Relaxed surfaces of Ba2Ag2O5 (Pbam)

Miller indices refer to the conventional cell with roughly a = 6.0 Å, b = 11.3 Å, c = 4.1 Å. A slab's termination, or an adsorbate's site, needn't be the most stable one. Unless it was free, the lattice is the bulk crystal's, which may come from another functional.

A (010) slab (4 Ag, 4 Ba and 10 O atoms), relaxed in r2SCAN:
18
Lattice="4.0065 0 0 0 5.9117 0 0 0 27.1374" pbc="T T F"
O 0 0.357 8.331
Ba 2.003 1.717 9.075
Ag 0 4.647 9.367
O 2.003 4.428 9.538
O 0 2.968 10.618
O 2.003 1.11 11.703
Ag 0 1.354 11.957
Ba 2.003 4.191 12.265
O 0 5.816 13.316
O 0 2.86 13.821
Ba 2.003 1.235 14.873
Ag 0 4.31 15.18
O 2.003 4.066 15.435
O 0 0.012 16.52
O 2.003 1.472 17.6
Ag 0 1.691 17.771
Ba 2.003 4.672 18.062
O 0 3.313 18.807

A (130) slab (16 Ag, 16 Ba and 40 O atoms), relaxed in r2SCAN:
72
Lattice="4.0065 0 0 0 21.3028 0 0 0 28.3372" pbc="T T F"
O 2.003 0.789 7.964
Ag 0 0.327 8.061
Ba 2.003 10.793 8.308
O 0 8.783 8.492
Ba 2.003 6.853 8.8
O 0 19.551 8.827
Ag 0 17.572 8.96
O 0 5.056 9.204
O 2.003 13.271 9.373
Ag 0 13.623 9.399
O 2.003 17.661 9.407
O 0 15.627 9.575
O 0 11.598 9.681
Ba 2.003 2.934 9.871
O 0 1.024 10
O 2.003 9.059 10.377
Ag 0 9.226 10.497
Ba 2.003 20.213 10.454
Ag 0 5.484 11.202
O 2.003 5.845 11.162
Ba 2.003 15.74 11.341
O 0 3.192 11.837
Ba 2.003 11.861 11.891
O 0 13.692 11.955
Ag 0 1.229 12.204
O 2.003 1.347 12.538
O 0 9.761 12.467
O 2.003 18.384 12.507
O 0 20.519 12.653
Ag 0 18.442 12.825
O 0 5.894 13.147
Ba 2.003 7.856 13.166
O 0 16.488 13.188
Ba 2.003 3.944 13.729
Ag 0 14.222 13.861
O 2.003 13.89 13.951
O 2.003 10.718 14.387
Ag 0 10.387 14.476
Ba 2.003 20.664 14.608
O 0 8.12 15.149
Ba 2.003 16.752 15.171
O 0 18.714 15.19
Ag 0 6.166 15.512
O 0 4.089 15.684
O 2.003 1.958 15.799
O 2.003 6.224 15.83
O 0 14.847 15.871
Ag 0 2.076 16.133
O 0 10.916 16.382
Ba 2.003 12.747 16.447
O 0 0.113 16.5
Ba 2.003 8.868 16.996
Ag 0 19.124 17.135
O 2.003 18.763 17.176
Ag 0 15.382 17.841
Ba 2.003 4.395 17.883
O 2.003 15.549 17.96
O 0 2.282 18.337
Ba 2.003 0.372 18.466
O 0 13.01 18.656
O 0 8.981 18.762
O 2.003 6.947 18.93
Ag 0 10.986 18.938
O 2.003 11.337 18.964
O 0 19.552 19.133
Ag 0 7.036 19.377
O 0 5.058 19.51
Ba 2.003 17.755 19.537
O 0 15.825 19.846
Ba 2.003 13.815 20.029
Ag 0 2.978 20.276
O 2.003 2.517 20.373
